Relaxed structures from a DFT study of S on C's site at the Si core of the basal 90° Shockley partial in SiC (P63mc)

They can include metastable forms and reference structures, such as a clean host or a free molecule. Learned potentials proposed many of the starting structures, and made any amorphous part.

The defect in the dipole's cell (C447SSi448, charge +3, net moment 1 μB), relaxed in r2SCAN:
896
Lattice="19.5527 -20.1928 -1.5565 17.7566 20.1928 1.5522 0 0 12.3107" pbc="T T T"
Si 8.973 -2.386 -0.185
C 8.889 -5.503 -0.063
C 17.582 -17.963 -0.011
Si 19.377 -17.339 -0.007
C 19.456 -15.448 -0.009
Si 15.946 -14.787 -0.01
Si 21.246 -14.825 -0.011
C 15.971 -12.901 -0.01
C 21.284 -12.922 -0.013
Si 14.208 -12.268 -0.011
Si 19.513 -12.288 -0.011
Si 24.853 -12.322 -0.02
C 14.204 -10.399 -0.012
C 19.52 -10.396 -0.011
C 24.864 -10.405 -0.015
Si 12.428 -9.785 -0.013
Si 17.74 -9.765 -0.011
Si 23.077 -9.774 -0.013
Si 28.438 -9.785 -0.017
C 12.41 -7.914 -0.019
C 17.718 -7.872 -0.01
C 23.064 -7.858 -0.011
C 28.446 -7.848 -0.011
Si 8.882 -7.35 -0.035
Si 14.168 -7.28 -0.012
Si 24.839 -7.255 -0.011
Si 19.483 -7.245 -0.01
Si 30.242 -7.223 -0.018
C 14.127 -5.404 -0.009
C 19.431 -5.351 -0.009
C 24.812 -5.319 -0.008
C 30.264 -5.288 -0.022
Si 10.643 -4.886 -0.019
Si 26.626 -4.916 0.017
Si 5.41 -4.811 -0.021
Si 15.868 -4.747 -0.007
Si 21.187 -4.713 -0.011
Si 32.095 -4.694 -0.012
C 10.652 -3.055 -0.009
C 5.491 -2.926 -0.018
C 15.77 -2.856 0
C 21.071 -2.81 -0.013
C 32.168 -2.783 -0.017
Si 13.982 -2.253 0.003
Si 3.792 -2.238 0.011
Si 19.24 -2.194 -0.006
Si 30.405 -2.095 -0.028
Si 24.306 -2.031 -0.011
C 13.783 -0.366 0.027
C 19.048 -0.309 -0.003
C 36.009 -0.303 -0.004
S 26.552 -2.668 0.116
C 4.055 -0.346 0.072
Si 5.934 0.242 0.124
Si 11.987 0.229 0.071
Si 27.18 0.543 0.377
Si 9.404 0.203 1.201
C 8.071 -3.027 1.362
Si 25.07 0.543 1.412
C 8.967 2.094 1.413
C 20.233 -17.979 1.534
C 22.121 -15.466 1.53
C 16.809 -15.429 1.529
Si 23.922 -14.856 1.522
Si 18.589 -14.805 1.528
C 13.327 -12.878 1.529
C 18.624 -12.911 1.528
C 23.953 -12.942 1.522
Si 16.858 -12.277 1.527
Si 22.178 -12.302 1.526
C 11.549 -10.407 1.527
C 16.859 -10.396 1.527
C 22.189 -10.398 1.528
C 27.541 -10.416 1.523
Si 9.772 -9.802 1.524
Si 15.083 -9.773 1.527
Si 20.405 -9.766 1.528
Si 25.759 -9.777 1.526
C 9.764 -7.941 1.511
C 15.061 -7.891 1.526
C 20.388 -7.863 1.529
C 25.762 -7.845 1.529
Si 11.528 -7.322 1.526
Si 16.82 -7.256 1.529
Si 22.158 -7.237 1.531
Si 27.56 -7.247 1.546
C 6.256 -5.455 1.516
C 11.507 -5.463 1.529
C 16.769 -5.37 1.531
C 22.114 -5.334 1.529
Si 8.029 -4.875 1.457
Si 13.238 -4.785 1.529
Si 18.518 -4.727 1.532
Si 23.876 -4.695 1.537
Si 29.406 -4.679 1.537
C 2.89 -2.87 1.542
C 13.165 -2.895 1.541
C 18.405 -2.832 1.535
C 23.739 -2.785 1.548
Si 6.373 -2.358 1.526
Si 11.393 -2.31 1.526
Si 16.598 -2.215 1.542
Si 21.875 -2.168 1.548
Si 33.134 -2.172 1.529
C 21.68 -0.286 1.531
C 33.359 -0.279 1.507
Si 19.871 0.338 1.543
Si 35.173 0.342 1.529
Si 29.964 0.428 1.534
C 19.72 2.226 1.543
Si 5.185 2.794 1.544
Si 10.752 2.755 1.515
Si 16.148 2.824 1.546
Si 21.456 2.881 1.544
Si 31.873 2.909 1.547
C 5.249 4.696 1.536
C 10.688 4.658 1.531
C 16.067 4.714 1.543
C 21.394 4.756 1.547
C 31.925 4.786 1.545
Si 7.058 5.301 1.508
Si 12.469 5.312 1.539
Si 17.834 5.359 1.543
Si 28.428 5.469 1.55
C 7.078 7.225 1.526
C 12.445 7.224 1.541
C 17.798 7.252 1.544
C 23.119 7.285 1.548
C 28.426 7.326 1.544
Si 10.657 7.843 1.537
Si 16.013 7.87 1.543
Si 21.34 7.892 1.545
Si 26.651 7.924 1.549
C 10.661 9.766 1.541
C 16.008 9.765 1.544
C 21.329 9.767 1.543
C 26.643 9.779 1.539
Si 14.232 10.398 1.544
Si 19.558 10.398 1.544
Si 24.867 10.388 1.541
C 14.253 12.308 1.546
C 19.572 12.288 1.545
C 24.865 12.252 1.535
Si 16.045 12.927 1.547
Si 21.349 12.9 1.542
C 16.098 14.824 1.549
C 21.39 14.781 1.543
Si 17.898 15.449 1.55
C 27.57 -5.305 1.557
C 29.507 -2.766 1.552
C 11.154 -0.421 1.592
C 1.345 -0.317 1.552
C 16.389 -0.329 1.559
Si 3.156 0.303 1.568
Si 14.563 0.286 1.584
C 3.354 2.194 1.552
C 14.38 2.179 1.55
C 30.094 2.302 1.563
C 24.916 2.384 1.551
Si 26.665 3.006 1.604
C 26.666 4.849 1.574
Si 23.142 5.412 1.552
C 18.007 17.347 1.556
Si 16.264 17.994 1.553
C 6.745 -0.523 1.758
C 28.19 -0.196 1.769
Si 27.856 -2.006 1.859
C 8.276 -0.527 2.472
Si 8.807 -2.357 2.906
Si 8.882 -7.337 3.046
C 8.877 -5.479 3.02
Si 10.616 -4.83 3.049
Si 24.671 -2.106 3.048
C 24.408 -0.235 2.997
C 30.823 -0.242 3.029
Si 22.537 0.372 3.05
Si 7.943 2.716 2.971
C 7.955 4.639 3.026
C 17.579 -17.962 3.068
Si 19.374 -17.338 3.071
C 19.454 -15.447 3.068
Si 15.955 -14.775 3.069
Si 21.244 -14.823 3.067
C 15.978 -12.894 3.068
C 21.282 -12.921 3.065
Si 14.21 -12.27 3.069
Si 19.512 -12.288 3.067
Si 24.855 -12.322 3.059
C 14.206 -10.401 3.067
C 19.519 -10.395 3.068
C 24.866 -10.405 3.064
Si 12.431 -9.79 3.065
Si 17.739 -9.766 3.067
Si 23.083 -9.765 3.066
Si 28.438 -9.782 3.068
C 12.417 -7.924 3.06
C 17.717 -7.873 3.068
C 23.077 -7.846 3.066
C 28.45 -7.847 3.081
Si 14.17 -7.281 3.063
Si 19.483 -7.245 3.069
Si 24.856 -7.213 3.068
Si 30.244 -7.222 3.078
C 14.131 -5.405 3.064
C 19.431 -5.353 3.07
C 24.834 -5.283 3.064
C 30.268 -5.295 3.086
Si 5.411 -4.817 3.065
Si 15.868 -4.745 3.071
Si 21.188 -4.714 3.073
Si 32.103 -4.706 3.077
Si 26.625 -4.643 3.082
C 5.496 -2.94 3.073
C 10.573 -2.936 3.056
C 15.766 -2.852 3.078
C 21.063 -2.817 3.081
C 32.207 -2.805 3.086
C 26.593 -2.686 3.091
Si 3.787 -2.248 3.081
Si 13.973 -2.247 3.085
Si 19.241 -2.197 3.079
Si 30.47 -2.11 3.1
C 13.696 -0.365 3.14
C 3.972 -0.35 3.111
C 19.043 -0.313 3.077
C 36.003 -0.301 3.077
Si 5.767 0.24 3.147
Si 0.512 0.323 3.095
Si 17.236 0.315 3.088
Si 32.583 0.375 3.062
C 6.069 2.13 3.068
C 11.661 2.12 3.086
C 17.068 2.206 3.083
C 22.353 2.252 3.08
C 32.716 2.262 3.081
Si 2.492 2.83 3.094
Si 13.45 2.782 3.09
Si 18.817 2.85 3.081
Si 24.066 2.94 3.1
Si 34.497 2.879 3.08
Si 29.288 3.018 3.097
C 13.377 4.681 3.081
C 18.74 4.733 3.082
C 24.031 4.803 3.1
C 29.303 4.859 3.085
Si 9.759 5.273 3.065
Si 15.155 5.335 3.083
Si 20.495 5.381 3.084
Si 31.076 5.447 3.084
Si 25.781 5.456 3.107
C 9.759 7.204 3.075
C 15.123 7.239 3.082
C 20.463 7.265 3.084
C 25.77 7.315 3.091
Si 7.979 7.85 3.07
Si 13.334 7.856 3.082
Si 18.682 7.881 3.082
Si 23.993 7.91 3.086
Si 29.311 7.927 3.083
C 13.334 9.766 3.083
C 18.673 9.767 3.082
C 23.983 9.772 3.08
Si 11.557 10.408 3.081
Si 16.9 10.399 3.083
Si 22.211 10.394 3.081
C 11.571 12.34 3.084
C 16.92 12.298 3.085
C 22.217 12.272 3.081
Si 13.373 12.945 3.084
Si 18.703 12.918 3.084
Si 23.99 12.871 3.074
C 18.755 14.808 3.087
C 13.415 14.851 3.085
Si 20.542 15.428 3.085
Si 15.232 15.465 3.087
C 15.333 17.366 3.089
Si 18.916 17.979 3.095
Si 11.816 0.219 3.188
C 27.532 2.393 3.155
Si 27.882 0.608 3.473
Si 8.339 0.212 4.293
C 8.057 -3.006 4.496
Si 30 0.556 4.498
C 8.796 2.08 4.503
C 20.232 -17.978 4.609
C 22.12 -15.464 4.604
C 16.806 -15.432 4.607
Si 23.921 -14.853 4.597
Si 18.588 -14.806 4.608
C 13.323 -12.885 4.608
C 18.623 -12.912 4.606
C 23.953 -12.941 4.597
Si 16.858 -12.277 4.608
Si 22.178 -12.299 4.603
C 11.549 -10.407 4.604
C 16.859 -10.396 4.607
C 22.191 -10.395 4.604
C 27.539 -10.416 4.6
Si 9.772 -9.803 4.599
Si 15.083 -9.771 4.606
Si 20.407 -9.763 4.605
Si 25.761 -9.766 4.602
C 9.765 -7.943 4.584
C 15.06 -7.889 4.604
C 20.392 -7.859 4.606
C 25.762 -7.832 4.606
Si 11.526 -7.32 4.59
Si 16.82 -7.256 4.607
Si 22.166 -7.228 4.607
Si 27.547 -7.197 4.614
C 6.257 -5.461 4.598
C 11.505 -5.457 4.582
C 16.768 -5.37 4.609
C 22.126 -5.324 4.606
C 27.54 -5.25 4.622
Si 8.02 -4.867 4.556
Si 13.244 -4.796 4.603
Si 18.518 -4.727 4.61
Si 23.898 -4.674 4.607
Si 29.348 -4.618 4.61
C 2.893 -2.865 4.622
C 13.178 -2.917 4.613
C 18.403 -2.834 4.615
C 23.814 -2.765 4.594
C 29.346 -2.628 4.605
Si 11.411 -2.364 4.626
Si 6.377 -2.299 4.609
Si 16.599 -2.216 4.618
Si 21.939 -2.171 4.605
Si 33.151 -2.175 4.617
C 1.36 -0.317 4.643
C 16.402 -0.33 4.625
C 21.702 -0.291 4.584
C 33.368 -0.281 4.612
Si 14.588 0.288 4.641
Si 19.883 0.335 4.606
Si 35.173 0.343 4.62
Si 25.116 0.403 4.592
C 3.369 2.188 4.636
C 14.396 2.181 4.624
C 19.72 2.223 4.618
C 24.96 2.289 4.63
C 30.146 2.398 4.627
Si 10.682 2.682 4.599
Si 5.205 2.78 4.628
Si 16.156 2.827 4.622
Si 21.457 2.874 4.618
Si 31.904 2.95 4.621
C 10.655 4.618 4.61
C 5.256 4.685 4.616
C 16.071 4.715 4.62
C 21.394 4.753 4.622
C 31.943 4.813 4.621
Si 7.065 5.288 4.588
Si 12.452 5.292 4.616
Si 17.837 5.36 4.621
Si 23.138 5.423 4.628
Si 28.427 5.461 4.633
C 7.08 7.218 4.604
C 12.437 7.213 4.618
C 17.8 7.253 4.621
C 23.115 7.292 4.625
C 28.426 7.321 4.624
Si 10.655 7.845 4.615
Si 16.014 7.87 4.62
Si 21.338 7.895 4.623
Si 26.651 7.923 4.627
C 10.661 9.767 4.619
C 16.008 9.766 4.621
C 21.328 9.769 4.621
C 26.643 9.778 4.617
Si 14.233 10.4 4.621
Si 19.557 10.398 4.622
Si 24.868 10.389 4.618
C 14.253 12.311 4.623
C 19.572 12.287 4.623
C 24.866 12.257 4.612
Si 16.045 12.928 4.623
Si 21.348 12.899 4.621
C 16.098 14.825 4.626
C 21.389 14.78 4.622
Si 17.898 15.45 4.627
C 18.007 17.35 4.633
Si 16.262 17.995 4.631
Si 27.392 -2.064 4.699
C 6.593 -0.403 4.688
Si 3.184 0.298 4.668
Si 26.665 2.996 4.676
C 26.663 4.843 4.651
C 11.022 -0.534 4.836
C 26.894 -0.231 4.788
C 9.481 -0.555 5.513
Si 8.973 -2.386 5.971
C 17.581 -17.963 6.144
Si 19.377 -17.339 6.148
C 19.456 -15.448 6.146
Si 15.944 -14.789 6.146
Si 21.246 -14.824 6.145
C 15.97 -12.902 6.145
C 21.284 -12.921 6.142
Si 14.207 -12.268 6.145
Si 19.513 -12.288 6.144
Si 24.853 -12.318 6.135
C 14.204 -10.399 6.144
C 19.52 -10.395 6.144
C 24.865 -10.401 6.14
Si 12.428 -9.785 6.142
Si 17.741 -9.764 6.145
Si 23.083 -9.762 6.143
Si 28.436 -9.774 6.139
C 12.41 -7.914 6.137
C 17.719 -7.872 6.145
C 23.076 -7.846 6.145
C 28.445 -7.837 6.145
Si 8.882 -7.35 6.121
Si 14.168 -7.28 6.143
Si 19.485 -7.243 6.145
Si 24.855 -7.209 6.145
Si 30.24 -7.217 6.137
C 8.889 -5.503 6.093
C 14.127 -5.405 6.146
C 19.435 -5.35 6.146
C 24.83 -5.288 6.149
C 30.265 -5.291 6.133
Si 10.642 -4.886 6.136
Si 5.41 -4.811 6.135
Si 15.868 -4.748 6.148
Si 21.194 -4.709 6.144
Si 32.092 -4.695 6.144
C 10.651 -3.055 6.146
C 5.491 -2.926 6.137
C 21.084 -2.811 6.142
C 32.171 -2.784 6.139
Si 19.254 -2.196 6.148
Si 30.395 -2.11 6.128
C 24.259 -0.258 6.106
C 30.651 -0.217 6.086
Si 22.488 0.364 6.133
Si 32.519 0.381 6.13
C 11.688 2.121 6.142
Si 7.954 2.72 6.091
C 7.958 4.643 6.126
Si 9.76 5.277 6.145
Si 7.979 7.852 6.147
Si 26.619 -4.636 6.181
C 15.767 -2.857 6.155
C 26.564 -2.693 6.242
Si 13.981 -2.253 6.158
Si 3.792 -2.238 6.167
Si 24.642 -2.12 6.163
C 13.781 -0.366 6.183
C 4.055 -0.346 6.227
C 19.055 -0.312 6.152
C 36.012 -0.303 6.154
Si 11.986 0.229 6.226
Si 0.507 0.325 6.17
Si 17.232 0.314 6.166
C 6.099 2.139 6.184
C 17.067 2.205 6.163
C 22.349 2.249 6.154
C 32.703 2.26 6.158
C 27.517 2.362 6.225
Si 2.49 2.834 6.168
Si 13.462 2.794 6.153
Si 18.819 2.846 6.159
Si 24.063 2.944 6.152
Si 34.492 2.875 6.16
Si 29.276 2.966 6.178
C 13.382 4.688 6.156
C 18.74 4.731 6.16
C 24.03 4.804 6.161
C 29.295 4.827 6.17
Si 15.158 5.339 6.157
Si 20.497 5.378 6.161
Si 31.068 5.436 6.161
Si 25.78 5.456 6.181
C 9.759 7.207 6.152
C 15.124 7.24 6.158
C 20.463 7.264 6.161
C 25.769 7.315 6.168
Si 13.335 7.855 6.156
Si 18.682 7.881 6.161
Si 23.992 7.91 6.164
Si 29.311 7.929 6.161
C 13.336 9.763 6.158
C 18.673 9.766 6.16
C 23.983 9.772 6.158
Si 11.56 10.405 6.159
Si 16.9 10.398 6.161
Si 22.211 10.394 6.159
C 11.578 12.328 6.164
C 16.92 12.298 6.162
C 22.217 12.271 6.158
Si 13.376 12.941 6.165
Si 18.703 12.918 6.162
Si 23.991 12.868 6.153
C 13.422 14.845 6.169
C 18.755 14.809 6.165
Si 20.543 15.43 6.164
Si 15.235 15.463 6.167
C 15.345 17.363 6.173
Si 18.918 17.98 6.176
Si 5.935 0.242 6.279
Si 27.19 0.56 6.504
Si 9.404 0.203 7.357
C 8.071 -3.027 7.518
Si 8.029 -4.876 7.613
Si 25.058 0.545 7.578
C 8.967 2.094 7.569
C 20.233 -17.979 7.69
C 22.12 -15.466 7.685
C 16.807 -15.43 7.684
Si 23.922 -14.855 7.677
Si 18.588 -14.805 7.683
C 13.326 -12.879 7.684
C 18.623 -12.911 7.682
C 23.953 -12.942 7.676
Si 16.858 -12.278 7.683
Si 22.179 -12.299 7.68
C 11.549 -10.408 7.682
C 16.859 -10.396 7.682
C 22.19 -10.395 7.681
C 27.54 -10.415 7.675
Si 9.772 -9.802 7.68
Si 15.083 -9.773 7.683
Si 20.406 -9.764 7.683
Si 25.76 -9.767 7.678
C 9.764 -7.941 7.667
C 15.061 -7.892 7.681
C 20.39 -7.862 7.684
C 25.763 -7.835 7.683
Si 11.527 -7.322 7.681
Si 16.82 -7.256 7.684
Si 22.162 -7.232 7.682
Si 27.551 -7.206 7.684
C 6.256 -5.455 7.671
C 11.507 -5.463 7.684
C 16.769 -5.371 7.686
C 22.117 -5.331 7.685
C 27.561 -5.275 7.697
Si 13.238 -4.785 7.685
Si 18.518 -4.727 7.685
Si 23.885 -4.683 7.681
Si 29.391 -4.666 7.683
C 2.891 -2.871 7.698
C 13.164 -2.896 7.697
C 18.404 -2.833 7.684
C 23.776 -2.783 7.685
C 29.46 -2.759 7.683
Si 6.373 -2.358 7.682
Si 11.392 -2.31 7.681
Si 16.598 -2.215 7.694
Si 21.926 -2.174 7.681
Si 33.132 -2.175 7.681
Si 27.671 -2.102 7.719
C 11.153 -0.421 7.748
C 1.346 -0.317 7.708
C 16.388 -0.33 7.712
C 21.696 -0.292 7.683
C 33.36 -0.281 7.663
Si 3.157 0.303 7.724
Si 14.563 0.286 7.738
Si 19.882 0.334 7.693
Si 35.173 0.342 7.684
Si 29.941 0.414 7.672
C 3.354 2.194 7.707
C 14.38 2.178 7.705
C 19.725 2.223 7.697
C 30.086 2.295 7.714
C 24.917 2.383 7.71
Si 5.185 2.794 7.7
Si 10.752 2.755 7.671
Si 16.148 2.824 7.7
Si 21.462 2.875 7.695
Si 31.868 2.906 7.7
C 5.249 4.696 7.691
C 10.688 4.658 7.686
C 16.067 4.713 7.698
C 21.396 4.752 7.701
C 31.923 4.784 7.7
C 26.666 4.852 7.729
Si 7.057 5.302 7.664
Si 12.469 5.313 7.695
Si 17.834 5.359 7.698
Si 23.143 5.411 7.707
Si 28.428 5.47 7.705
C 7.077 7.226 7.682
C 12.444 7.225 7.696
C 17.798 7.252 7.699
C 23.119 7.284 7.703
C 28.426 7.327 7.699
Si 10.656 7.846 7.693
Si 16.013 7.87 7.698
Si 21.34 7.892 7.7
Si 26.651 7.924 7.705
C 10.659 9.769 7.696
C 16.008 9.765 7.699
C 21.329 9.767 7.698
C 26.643 9.779 7.695
Si 14.233 10.398 7.699
Si 19.558 10.398 7.699
Si 24.866 10.388 7.696
C 14.254 12.307 7.702
C 19.572 12.288 7.7
C 24.865 12.252 7.691
Si 16.046 12.927 7.702
Si 21.349 12.9 7.698
C 16.099 14.823 7.705
C 21.39 14.781 7.699
Si 17.898 15.449 7.706
C 18.01 17.346 7.712
Si 16.267 17.994 7.71
Si 26.665 3.01 7.756
C 6.745 -0.523 7.914
C 28.149 -0.238 7.87
C 8.276 -0.527 8.627
Si 8.807 -2.357 9.061
Si 7.943 2.716 9.127
C 17.576 -17.962 9.223
Si 19.373 -17.338 9.226
C 19.453 -15.447 9.223
Si 15.954 -14.776 9.224
Si 21.244 -14.824 9.222
C 15.977 -12.895 9.223
C 21.282 -12.921 9.219
Si 14.21 -12.271 9.225
Si 19.511 -12.288 9.221
Si 24.855 -12.322 9.212
C 14.206 -10.402 9.223
C 19.519 -10.396 9.221
C 24.866 -10.405 9.216
Si 12.431 -9.79 9.22
Si 17.739 -9.766 9.222
Si 23.082 -9.766 9.22
Si 28.438 -9.782 9.214
C 12.417 -7.925 9.215
C 17.717 -7.874 9.223
C 23.075 -7.847 9.222
C 28.449 -7.847 9.218
Si 8.882 -7.337 9.201
Si 14.17 -7.281 9.218
Si 19.482 -7.245 9.222
Si 24.855 -7.216 9.219
Si 30.243 -7.221 9.227
C 8.877 -5.479 9.175
C 14.13 -5.405 9.219
C 19.43 -5.353 9.225
C 24.831 -5.288 9.222
C 30.265 -5.293 9.236
Si 5.411 -4.817 9.221
Si 10.616 -4.83 9.205
Si 15.868 -4.745 9.225
Si 21.187 -4.715 9.219
Si 32.099 -4.704 9.228
Si 26.62 -4.646 9.214
C 5.497 -2.94 9.229
C 10.573 -2.936 9.212
C 15.766 -2.852 9.232
C 21.06 -2.819 9.21
C 32.192 -2.803 9.231
C 26.576 -2.698 9.2
Si 3.788 -2.248 9.237
Si 13.973 -2.246 9.24
Si 19.239 -2.197 9.222
Si 24.668 -2.115 9.184
Si 30.443 -2.113 9.202
C 19.04 -0.314 9.224
C 36.002 -0.302 9.233
C 24.407 -0.24 9.159
C 30.808 -0.247 9.17
Si 17.235 0.315 9.239
Si 22.53 0.372 9.204
Si 32.573 0.374 9.21
C 6.069 2.13 9.223
C 11.661 2.12 9.241
C 17.068 2.206 9.237
C 22.354 2.251 9.238
C 32.711 2.26 9.234
Si 2.492 2.83 9.249
Si 13.45 2.782 9.245
Si 18.817 2.85 9.233
Si 34.494 2.878 9.234
Si 29.287 3.016 9.248
C 7.955 4.639 9.181
C 13.377 4.681 9.236
C 18.74 4.733 9.236
C 29.302 4.857 9.24
Si 9.759 5.274 9.22
Si 15.155 5.335 9.237
Si 20.495 5.381 9.237
Si 31.075 5.446 9.239
C 9.759 7.205 9.23
C 15.123 7.239 9.237
C 20.463 7.265 9.238
C 25.77 7.313 9.248
Si 7.979 7.852 9.223
Si 13.334 7.856 9.237
Si 18.682 7.881 9.237
Si 23.993 7.91 9.242
Si 29.311 7.926 9.239
C 13.334 9.766 9.238
C 18.673 9.766 9.238
C 23.983 9.772 9.236
Si 11.557 10.41 9.235
Si 16.9 10.399 9.238
Si 22.211 10.394 9.237
C 11.572 12.34 9.238
C 16.92 12.298 9.24
C 22.217 12.272 9.236
Si 13.373 12.945 9.239
Si 18.703 12.918 9.24
Si 23.99 12.871 9.229
C 18.755 14.808 9.243
C 13.415 14.85 9.24
Si 20.543 15.428 9.241
Si 15.231 15.464 9.243
C 15.334 17.366 9.244
C 13.696 -0.365 9.295
C 3.973 -0.35 9.267
Si 5.768 0.24 9.302
Si 11.816 0.219 9.343
Si 0.511 0.323 9.251
C 27.529 2.39 9.303
Si 24.067 2.939 9.26
C 24.032 4.801 9.257
Si 25.782 5.453 9.264
Si 18.917 17.979 9.252
Si 27.882 0.603 9.583
Si 8.339 0.212 10.449
Si 27.528 -1.983 10.611
Si 29.992 0.553 10.639
C 9.765 -7.943 10.74
Si 11.527 -7.319 10.745
C 11.506 -5.457 10.737
Si 8.021 -4.867 10.712
Si 23.885 -4.692 10.75
C 8.057 -3.006 10.651
C 23.766 -2.775 10.725
C 29.36 -2.628 10.745
Si 21.881 -2.167 10.737
C 21.678 -0.287 10.734
Si 25.111 0.402 10.743
C 8.796 2.08 10.658
Si 7.065 5.288 10.743
C 20.231 -17.978 10.764
C 22.12 -15.465 10.759
C 16.806 -15.432 10.763
Si 23.921 -14.854 10.752
Si 18.588 -14.807 10.763
C 13.323 -12.886 10.763
C 18.623 -12.912 10.761
C 23.953 -12.941 10.752
Si 16.858 -12.278 10.763
Si 22.178 -12.302 10.757
C 11.549 -10.408 10.759
C 16.859 -10.396 10.762
C 22.189 -10.398 10.758
C 27.54 -10.418 10.753
Si 9.773 -9.803 10.754
Si 15.083 -9.771 10.761
Si 20.405 -9.766 10.76
Si 25.759 -9.777 10.755
C 15.06 -7.889 10.76
C 20.389 -7.862 10.761
C 25.759 -7.845 10.759
Si 16.819 -7.256 10.761
Si 22.159 -7.236 10.759
Si 27.553 -7.241 10.752
C 6.257 -5.461 10.753
C 16.768 -5.37 10.764
C 22.119 -5.33 10.762
C 27.545 -5.282 10.759
Si 13.244 -4.796 10.759
Si 18.517 -4.727 10.763
Si 29.356 -4.632 10.758
C 2.892 -2.865 10.777
C 13.179 -2.917 10.768
C 18.404 -2.833 10.765
Si 11.411 -2.364 10.781
Si 6.377 -2.299 10.765
Si 16.599 -2.215 10.771
Si 33.141 -2.174 10.763
C 6.593 -0.403 10.844
C 1.36 -0.317 10.798
C 16.401 -0.33 10.778
C 33.358 -0.281 10.762
Si 3.184 0.298 10.824
Si 14.588 0.288 10.795
Si 19.867 0.338 10.754
Si 35.169 0.343 10.773
C 3.368 2.188 10.791
C 14.396 2.181 10.778
C 19.715 2.225 10.771
C 24.962 2.284 10.791
C 30.143 2.393 10.779
Si 10.682 2.682 10.754
Si 5.205 2.78 10.783
Si 16.155 2.827 10.776
Si 21.45 2.881 10.77
Si 31.901 2.947 10.776
Si 26.67 2.985 10.836
C 10.655 4.618 10.765
C 5.256 4.685 10.771
C 16.071 4.715 10.775
C 21.391 4.757 10.776
C 26.664 4.835 10.808
C 31.942 4.811 10.776
Si 12.452 5.292 10.772
Si 17.836 5.36 10.775
Si 23.137 5.424 10.783
Si 28.428 5.457 10.789
C 7.08 7.218 10.759
C 12.437 7.213 10.773
C 17.8 7.253 10.776
C 23.115 7.292 10.78
C 28.426 7.319 10.78
Si 10.655 7.845 10.769
Si 16.014 7.87 10.775
Si 21.338 7.895 10.777
Si 26.651 7.922 10.783
C 10.661 9.767 10.773
C 16.008 9.766 10.776
C 21.328 9.769 10.776
C 26.643 9.777 10.772
Si 14.233 10.401 10.776
Si 19.557 10.398 10.777
Si 24.868 10.389 10.773
C 14.253 12.311 10.778
C 19.572 12.287 10.778
C 24.867 12.256 10.768
Si 16.045 12.928 10.779
Si 21.348 12.899 10.776
C 16.098 14.825 10.781
C 21.389 14.779 10.777
Si 17.898 15.45 10.782
C 18.006 17.35 10.789
Si 16.261 17.995 10.786
C 26.909 -0.23 10.938
C 11.023 -0.534 10.991
C 9.482 -0.555 11.669
C 30.643 -0.21 12.242
Si 7.954 2.72 12.246
C 24.199 -0.217 12.253
Si 0.505 0.325 12.324
Si 17.227 0.316 12.321
Si 22.439 0.39 12.284
Si 32.517 0.383 12.284
C 6.099 2.139 12.339
C 11.688 2.121 12.297
C 17.064 2.206 12.318
C 22.336 2.264 12.308
C 32.702 2.261 12.313
Si 2.489 2.834 12.323
Si 13.462 2.794 12.309
Si 18.815 2.848 12.315
Si 24.06 2.945 12.312
Si 34.491 2.875 12.315
Si 29.277 2.96 12.335
C 7.958 4.643 12.281
C 13.382 4.687 12.311
C 18.739 4.732 12.315
C 24.028 4.804 12.315
C 29.295 4.822 12.326
Si 9.76 5.276 12.3
Si 15.158 5.339 12.312
Si 20.495 5.381 12.317
Si 31.068 5.434 12.317
Si 25.781 5.452 12.338
C 9.76 7.206 12.307
C 15.124 7.24 12.314
C 20.463 7.265 12.317
C 25.769 7.312 12.323
Si 7.979 7.849 12.301
Si 13.335 7.855 12.311
Si 18.681 7.881 12.316
Si 23.992 7.91 12.319
Si 29.311 7.928 12.316
C 13.335 9.764 12.313
C 18.672 9.766 12.316
C 23.983 9.772 12.313
Si 11.559 10.404 12.313
Si 16.9 10.399 12.316
Si 22.211 10.393 12.314
C 11.576 12.329 12.317
C 16.919 12.298 12.318
C 22.217 12.271 12.314
Si 13.376 12.942 12.319
Si 18.703 12.918 12.317
Si 23.991 12.868 12.308
C 13.42 14.848 12.322
C 18.755 14.81 12.32
Si 20.543 15.43 12.319
Si 15.234 15.464 12.321
C 15.338 17.365 12.325
Si 18.918 17.98 12.331
C 27.522 2.347 12.388
